Relaxed point defects in Mg4Se3S (R3m)

Each is one defect in a periodic cell, named by the atoms that it adds and removes. Nearby atoms may have rearranged, and its site needn't be the most stable one. Unless it was free, the lattice is the bulk crystal's, which may come from another functional.

Si in place of one S atom (Mg28S6Se21Si, charge +1, atomic moments summing to 0.4 μB), relaxed in r2SCAN+rVV10:
56
Lattice="-10.3502 -3.5854 0 -8.2802 7.1708 0 -2.07 -1.1951 -13.5403" pbc="T T T"
Mg -14.486 -1.154 -13.513
Mg -10.393 -1.235 -13.517
Mg -2.208 -1.212 -13.532
Mg -8.328 2.276 -13.479
Si -14.769 3.412 -13.438
Mg -17.018 2.126 -12.976
S -8.317 -0.092 -12.78
S -12.424 0.038 -12.815
S -4.194 0.044 -12.813
S -10.324 3.583 -12.815
S -10.608 -3.566 -12.685
S -16.637 -0.228 -12.657
Mg -14.806 3.436 -10.503
Mg -4.249 -0.073 -10.373
Mg -12.491 0.008 -10.363
Mg -10.429 3.549 -10.364
Mg -8.371 -0.063 -10.323
Mg -10.545 -3.578 -10.242
Mg -16.643 -0.176 -10.214
Se -12.629 4.646 -9.646
Se -14.596 1.143 -9.462
Se -8.342 4.749 -9.463
Se -12.597 -2.372 -9.444
Se -8.418 -2.443 -9.419
Se -6.294 1.04 -9.37
Se -10.419 1.176 -9.445
Mg -12.432 4.764 -7.03
Mg -12.418 -2.35 -6.9
Mg -14.468 1.244 -6.896
Mg -10.344 1.234 -6.876
Mg -8.211 4.801 -6.888
Mg -8.262 -2.366 -6.848
Mg -6.17 1.128 -6.827
Se -10.338 5.978 -6.135
Se -10.34 -1.16 -6.004
Se -14.481 -1.144 -6.04
Se -12.414 2.442 -5.959
Se -8.221 2.395 -6.046
Se -6.155 -1.261 -5.917
Se -16.503 2.432 -5.89
Mg -10.191 6.052 -3.581
Mg -10.254 -1.086 -3.454
Mg -8.063 2.399 -3.513
Mg -3.987 2.537 -3.515
Mg -6.035 -1.1 -3.358
Mg -12.211 2.498 -3.396
Mg -16.532 2.407 -3.334
Se -3.948 0.146 -2.7
Se -10.092 3.665 -2.704
Se -10.251 -3.477 -2.544
Se -8.15 0.034 -2.538
Se -12.309 0.122 -2.534
Se -6.05 3.633 -2.494
Se -13.999 3.848 -1.914
Mg -4.132 0.203 -0.175
Mg -10.164 3.538 -0.177

Si in place of one S atom (Mg28S6Se21Si, charge +3, atomic moments summing to 0.4 μB), relaxed in r2SCAN+rVV10:
56
Lattice="-10.3502 -3.5854 0 -8.2802 7.1708 0 -2.07 -1.1951 -13.5403" pbc="T T T"
Mg -6.455 -0.778 -13.512
S -12.399 -0.163 -12.785
S -16.508 -0.098 -12.797
S -4.28 0.025 -12.763
S -8.526 0.278 -12.806
S -10.36 3.638 -12.776
S -9.701 -3.387 -12.642
Si -7.667 -2.829 -11.922
Mg -8.336 0.234 -10.371
Mg -12.367 -0.092 -10.339
Mg -16.552 -0.048 -10.347
Mg -4.182 -0.005 -10.32
Mg -10.364 3.587 -10.313
Mg -10.39 -3.668 -10.224
Mg -14.374 3.369 -9.848
Se -8.24 -2.305 -9.618
Se -12.422 -2.462 -9.476
Se -8.254 4.724 -9.486
Se -14.456 0.982 -9.385
Se -10.419 1.224 -9.434
Se -6.22 1.18 -9.448
Se -12.408 4.791 -9.445
Mg -12.41 -2.431 -6.901
Mg -10.331 1.202 -6.882
Mg -6.192 1.204 -6.888
Mg -12.357 4.765 -6.858
Mg -8.259 4.752 -6.914
Mg -14.419 1.079 -6.807
Mg -8.21 -2.377 -6.707
Se -10.327 -1.211 -6.086
Se -16.507 2.364 -6.123
Se -14.458 -1.285 -5.953
Se -6.136 -1.182 -6.017
Se -12.395 2.379 -6.017
Se -8.259 2.385 -6.04
Se -10.296 5.956 -6.012
Mg -16.516 2.35 -3.574
Mg -10.336 -1.175 -3.524
Mg -6.162 -1.148 -3.463
Mg -12.363 2.345 -3.482
Mg -8.265 2.415 -3.517
Mg -10.304 5.995 -3.489
Mg -4.125 2.328 -3.415
Se -14.448 3.587 -2.687
Se -10.266 -3.569 -2.612
Se -12.398 -0.028 -2.593
Se -8.262 0.016 -2.621
Se -6.193 3.597 -2.594
Se -10.335 3.609 -2.537
Se -4.094 -0.055 -2.433
Mg -14.689 3.207 -0.281
Mg -8.971 6.884 -0.283
Mg -9.755 3.161 -0.169
Mg -12.392 -0.044 -0.074
Mg -8.263 0.035 -0.113
Mg -6.21 3.754 -0.075

Si in place of one S atom (Mg64S15Se48Si, charge -2), relaxed in r2SCAN+rVV10:
128
Lattice="-16.5603 0 0 -8.2802 -14.3417 0 -8.2802 4.7806 13.5403" pbc="T T T"
Mg -16.551 -14.299 0.044
Mg -10.333 -10.75 0.037
Mg -6.25 -10.76 0.035
Mg -20.678 -7.2 0.045
Mg -12.466 -7.176 0.045
Mg -8.291 -7.163 0.039
Mg -14.48 -3.55 0.035
Mg -10.345 -3.58 0.039
Mg -6.217 -3.592 0.039
Mg -2.089 -3.565 0.036
Mg -16.565 0.002 0.039
Mg -12.433 -0.02 0.035
Mg -4.121 -0.026 0.034
Mg -18.64 -10.761 0.061
Mg -14.487 -10.754 0.062
Mg -16.571 -7.163 0.068
Si -16.566 -9.562 0.679
S -22.787 -13.156 0.76
S -18.68 -13.239 0.753
S -14.427 -13.232 0.753
S -10.339 -13.149 0.76
S -20.815 -9.573 0.755
S -12.319 -9.55 0.756
S -8.289 -9.548 0.768
S -10.358 -5.968 0.763
S -6.218 -5.98 0.764
S -18.696 -5.887 0.757
S -14.452 -5.873 0.756
S -16.568 -2.374 0.76
S -12.411 -2.39 0.768
S -8.277 -2.386 0.764
S -4.152 -2.398 0.768
Mg -16.563 -9.552 3.131
Mg -22.76 -13.143 3.204
Mg -18.589 -13.11 3.178
Mg -14.515 -13.106 3.179
Mg -10.361 -13.134 3.205
Mg -20.659 -9.559 3.18
Mg -12.473 -9.538 3.18
Mg -8.287 -9.547 3.21
Mg -18.63 -6.025 3.182
Mg -14.515 -6.01 3.181
Mg -10.364 -5.972 3.209
Mg -6.21 -5.984 3.21
Mg -16.569 -2.401 3.204
Mg -12.411 -2.39 3.209
Mg -8.277 -2.379 3.21
Mg -4.153 -2.396 3.209
Se -24.838 -11.95 4.097
Se -20.695 -11.958 4.096
Se -12.419 -11.938 4.096
Se -22.768 -8.376 4.099
Se -10.36 -8.365 4.1
Se -20.702 -4.783 4.101
Se -16.575 -4.781 4.097
Se -12.435 -4.776 4.099
Se -8.284 -4.779 4.1
Se -18.636 -1.189 4.096
Se -14.496 -1.198 4.097
Se -10.35 -1.185 4.099
Se -6.207 -1.182 4.099
Se -16.554 -11.971 4.171
Se -18.661 -8.357 4.178
Se -14.474 -8.342 4.179
Mg -20.695 -11.953 6.654
Mg -16.558 -11.963 6.679
Mg -24.841 -11.946 6.663
Mg -12.424 -11.942 6.654
Mg -22.78 -8.358 6.661
Mg -18.644 -8.364 6.686
Mg -14.485 -8.357 6.687
Mg -10.345 -8.353 6.663
Mg -20.717 -4.778 6.664
Mg -16.568 -4.785 6.654
Mg -12.412 -4.777 6.662
Mg -8.282 -4.779 6.676
Mg -18.637 -1.195 6.662
Mg -14.489 -1.198 6.663
Mg -10.346 -1.206 6.662
Mg -6.214 -1.204 6.662
Se -20.71 -7.168 7.542
Se -12.416 -7.165 7.542
Se -8.281 -0.008 7.541
Se -26.909 -10.753 7.554
Se -22.769 -10.759 7.553
Se -18.635 -10.763 7.567
Se -14.486 -10.756 7.568
Se -24.841 -7.169 7.568
Se -16.567 -7.165 7.569
Se -22.774 -3.584 7.57
Se -18.637 -3.583 7.554
Se -14.497 -3.587 7.552
Se -10.352 -3.586 7.568
Se -20.701 0.006 7.552
Se -16.563 0.001 7.553
Se -12.423 -0.004 7.554
Mg -18.63 -10.765 10.118
Mg -14.491 -10.752 10.119
Mg -26.904 -10.738 10.127
Mg -22.769 -10.749 10.125
Mg -20.686 -7.184 10.092
Mg -16.571 -7.168 10.121
Mg -12.443 -7.179 10.091
Mg -18.653 -3.583 10.127
Mg -14.491 -3.592 10.125
Mg -20.711 0.002 10.125
Mg -16.564 0.002 10.124
Mg -12.414 -0.017 10.127
Mg -8.281 0.017 10.091
Mg -24.84 -7.129 10.173
Mg -26.88 -3.608 10.173
Mg -22.81 -3.603 10.175
Se -28.991 -9.567 11.004
Se -24.833 -9.559 11.006
Se -20.686 -9.573 11.002
Se -16.565 -9.561 11.011
Se -26.976 -6.015 10.953
Se -22.708 -6.011 10.954
Se -18.627 -5.976 11.006
Se -14.511 -5.984 11.004
Se -20.71 -2.381 11.007
Se -16.57 -2.391 11.005
Se -12.428 -2.4 11.007
Se -24.847 -2.32 10.958
Se -22.773 1.213 11.003
Se -18.632 1.203 11.005
Se -14.489 1.192 11.005
Se -10.354 1.201 11.005

Si in place of one S atom (Mg64S15Se48Si, atomic moments summing to 0.7 μB), relaxed in r2SCAN+rVV10:
128
Lattice="-16.5603 0 0 -8.2802 -14.3417 0 -8.2802 4.7806 13.5403" pbc="T T T"
Mg -16.546 -14.308 0.029
Mg -10.286 -10.756 0.017
Mg -6.255 -10.766 0.022
Mg -20.674 -7.175 0.033
Mg -8.248 -7.154 0.029
Mg -12.349 -7.126 0.015
Mg -18.621 -3.578 0.027
Mg -10.317 -3.553 0.031
Mg -6.194 -3.574 0.03
Mg -14.457 -3.533 0.017
Mg -16.559 -0.004 0.022
Mg -12.451 -0.034 0.021
Mg -4.125 0.003 0.026
Mg -18.826 -10.871 0.127
S -22.781 -13.153 0.749
S -14.459 -13.109 0.733
S -10.337 -13.141 0.748
Si -16.597 -9.585 0.659
S -18.585 -5.969 0.735
S -16.547 -2.387 0.749
S -4.123 -2.382 0.75
S -18.679 -13.253 0.781
S -20.813 -9.552 0.785
S -12.284 -9.505 0.758
S -8.272 -9.539 0.764
S -6.178 -5.963 0.755
S -14.378 -5.889 0.758
S -10.296 -5.936 0.761
S -12.398 -2.393 0.765
S -8.25 -2.361 0.754
Mg -22.776 -13.153 3.195
Mg -18.652 -13.187 3.217
Mg -14.471 -13.123 3.176
Mg -10.343 -13.137 3.193
Mg -20.756 -9.564 3.221
Mg -12.429 -9.545 3.195
Mg -8.304 -9.549 3.207
Mg -18.614 -5.977 3.179
Mg -14.489 -5.985 3.196
Mg -10.338 -5.961 3.204
Mg -6.204 -5.966 3.198
Mg -16.555 -2.396 3.194
Mg -12.422 -2.412 3.207
Mg -8.267 -2.375 3.198
Mg -4.129 -2.383 3.191
Mg -16.67 -9.626 3.332
Se -20.707 -11.959 4.097
Se -16.567 -12.022 4.125
Se -24.838 -11.944 4.09
Se -12.409 -11.934 4.083
Se -14.536 -8.389 4.061
Se -22.808 -8.348 4.116
Se -18.698 -8.347 4.123
Se -10.369 -8.349 4.103
Se -20.683 -4.776 4.071
Se -16.554 -4.785 4.087
Se -12.423 -4.8 4.106
Se -8.269 -4.765 4.094
Se -18.62 -1.188 4.084
Se -14.488 -1.202 4.088
Se -10.355 -1.23 4.117
Se -6.194 -1.174 4.069
Mg -14.487 -8.364 6.633
Mg -20.689 -4.775 6.637
Mg -6.199 -1.181 6.634
Mg -20.701 -11.953 6.664
Mg -16.559 -11.962 6.683
Mg -24.839 -11.947 6.659
Mg -12.413 -11.944 6.652
Mg -22.787 -8.356 6.679
Mg -18.639 -8.365 6.684
Mg -10.348 -8.359 6.667
Mg -16.557 -4.78 6.654
Mg -12.415 -4.781 6.669
Mg -8.277 -4.776 6.662
Mg -18.625 -1.191 6.653
Mg -14.488 -1.196 6.657
Mg -10.351 -1.213 6.679
Se -14.487 -10.75 7.532
Se -20.704 -7.162 7.536
Se -16.555 -7.174 7.534
Se -12.426 -7.174 7.543
Se -22.757 -3.573 7.516
Se -18.624 -3.583 7.543
Se -14.489 -3.586 7.55
Se -20.693 0.009 7.543
Se -16.556 0.003 7.546
Se -8.274 -0.009 7.537
Se -26.907 -10.751 7.552
Se -22.768 -10.752 7.552
Se -18.629 -10.76 7.556
Se -24.852 -7.158 7.576
Se -10.347 -3.6 7.577
Se -12.418 -0.003 7.551
Mg -18.616 -10.76 10.123
Mg -26.893 -10.741 10.119
Mg -22.756 -10.746 10.118
Mg -14.475 -10.741 10.095
Mg -24.847 -7.151 10.146
Mg -20.665 -7.175 10.089
Mg -16.54 -7.172 10.098
Mg -12.406 -7.163 10.108
Mg -26.902 -3.601 10.148
Mg -22.738 -3.566 10.083
Mg -18.61 -3.579 10.11
Mg -14.477 -3.582 10.118
Mg -20.681 0.019 10.11
Mg -16.544 0.01 10.114
Mg -12.408 -0.001 10.118
Mg -8.262 0.026 10.088
Se -22.731 -5.966 10.944
Se -24.815 -2.366 10.945
Se -28.972 -9.554 10.997
Se -20.68 -9.555 11.002
Se -16.546 -9.559 10.997
Se -24.824 -9.549 11.007
Se -18.606 -5.975 10.993
Se -14.482 -5.977 10.998
Se -20.676 -2.374 10.993
Se -16.545 -2.382 11.004
Se -12.409 -2.389 11.011
Se -22.755 1.214 10.994
Se -18.612 1.21 11.006
Se -14.474 1.203 11.004
Se -10.333 1.193 11.004
Se -26.92 -5.982 11.063
Mg -22.538 -5.935 13.486
Mg -24.696 -2.211 13.489

Si in place of one S atom (Mg64S15Se48Si, charge -1, atomic moments summing to 0.4 μB), relaxed in r2SCAN+rVV10:
128
Lattice="-16.5603 0 0 -8.2802 -14.3417 0 -8.2802 4.7806 13.5403" pbc="T T T"
Mg -24.821 -14.332 0.016
Mg -16.53 -14.325 0.043
Mg -22.778 -10.757 0.028
Mg -10.288 -10.757 0.013
Mg -20.674 -7.18 0.044
Mg -12.427 -7.168 0.028
Mg -8.272 -7.162 0.033
Mg -16.532 -7.03 0.029
Mg -10.331 -3.579 0.033
Mg -6.199 -3.59 0.035
Mg -14.458 -3.523 0.012
Mg -2.07 -3.546 0.019
Mg -12.414 -0.009 0.028
Mg -4.093 -0.028 0.018
Mg -18.644 -10.784 0.201
Si -16.437 -9.501 0.599
S -14.411 -13.228 0.742
S -10.319 -13.148 0.745
S -12.285 -9.552 0.739
S -18.671 -5.88 0.748
S -14.418 -5.855 0.746
S -16.548 -2.366 0.745
S -18.647 -13.234 0.783
S -22.764 -13.148 0.752
S -20.775 -9.559 0.783
S -8.258 -9.548 0.761
S -10.338 -5.966 0.758
S -6.202 -5.977 0.763
S -12.391 -2.377 0.763
S -8.262 -2.392 0.764
S -4.134 -2.394 0.757
Mg -16.707 -9.62 3.14
Mg -22.767 -13.152 3.197
Mg -18.625 -13.181 3.215
Mg -14.489 -13.128 3.172
Mg -10.351 -13.136 3.19
Mg -20.737 -9.562 3.214
Mg -8.307 -9.554 3.203
Mg -12.462 -9.549 3.165
Mg -18.637 -5.983 3.176
Mg -14.506 -6.002 3.173
Mg -10.358 -5.976 3.202
Mg -6.212 -5.978 3.208
Mg -16.56 -2.396 3.189
Mg -12.419 -2.412 3.205
Mg -8.27 -2.391 3.208
Mg -4.14 -2.386 3.198
Se -14.562 -8.398 4.046
Se -24.837 -11.951 4.091
Se -20.7 -11.965 4.099
Se -16.566 -11.993 4.117
Se -12.415 -11.94 4.081
Se -22.808 -8.363 4.116
Se -10.379 -8.366 4.098
Se -18.697 -8.348 4.127
Se -20.705 -4.773 4.093
Se -16.567 -4.782 4.082
Se -12.436 -4.8 4.104
Se -8.285 -4.784 4.103
Se -18.626 -1.188 4.085
Se -14.49 -1.203 4.091
Se -10.354 -1.232 4.119
Se -6.203 -1.184 4.09
Mg -12.413 -11.944 6.644
Mg -14.484 -8.359 6.601
Mg -16.558 -4.778 6.645
Mg -20.697 -11.956 6.662
Mg -16.55 -11.952 6.653
Mg -24.836 -11.947 6.658
Mg -22.783 -8.359 6.678
Mg -18.627 -8.365 6.661
Mg -10.348 -8.357 6.661
Mg -20.704 -4.774 6.656
Mg -12.411 -4.783 6.667
Mg -8.278 -4.78 6.675
Mg -18.627 -1.192 6.652
Mg -14.485 -1.198 6.658
Mg -10.345 -1.215 6.682
Mg -6.204 -1.197 6.653
Se -18.624 -10.759 7.542
Se -14.48 -10.742 7.527
Se -20.694 -7.171 7.521
Se -16.547 -7.17 7.529
Se -12.425 -7.175 7.548
Se -18.625 -3.582 7.543
Se -14.489 -3.586 7.55
Se -20.693 0.007 7.542
Se -16.554 0.001 7.547
Se -8.273 0.004 7.525
Se -26.904 -10.753 7.55
Se -22.766 -10.758 7.555
Se -24.849 -7.167 7.577
Se -22.767 -3.58 7.554
Se -10.348 -3.6 7.584
Se -12.417 -0.005 7.557
Mg -18.604 -10.754 10.101
Mg -26.886 -10.74 10.122
Mg -22.751 -10.749 10.125
Mg -14.46 -10.727 10.088
Mg -20.647 -7.185 10.073
Mg -16.526 -7.164 10.09
Mg -28.935 -7.146 10.122
Mg -22.77 -3.586 10.144
Mg -18.622 -3.58 10.114
Mg -14.472 -3.582 10.12
Mg -20.688 0.012 10.113
Mg -16.545 0.006 10.118
Mg -12.399 -0.008 10.127
Mg -8.256 0.034 10.079
Mg -24.825 -7.14 10.165
Mg -26.871 -3.599 10.173
Se -22.69 -6.002 10.93
Se -24.817 -9.556 11.011
Se -20.665 -9.567 10.99
Se -16.537 -9.551 10.988
Se -28.959 -9.546 10.999
Se -18.59 -5.977 10.983
Se -14.469 -5.974 10.999
Se -20.684 -2.376 10.997
Se -16.548 -2.386 11.002
Se -12.406 -2.395 11.013
Se -24.821 -2.322 10.954
Se -22.749 1.234 10.982
Se -18.613 1.206 11.003
Se -14.472 1.195 11.005
Se -10.332 1.208 10.992
Se -26.898 -5.978 11.083
Mg -22.632 -6.029 13.537
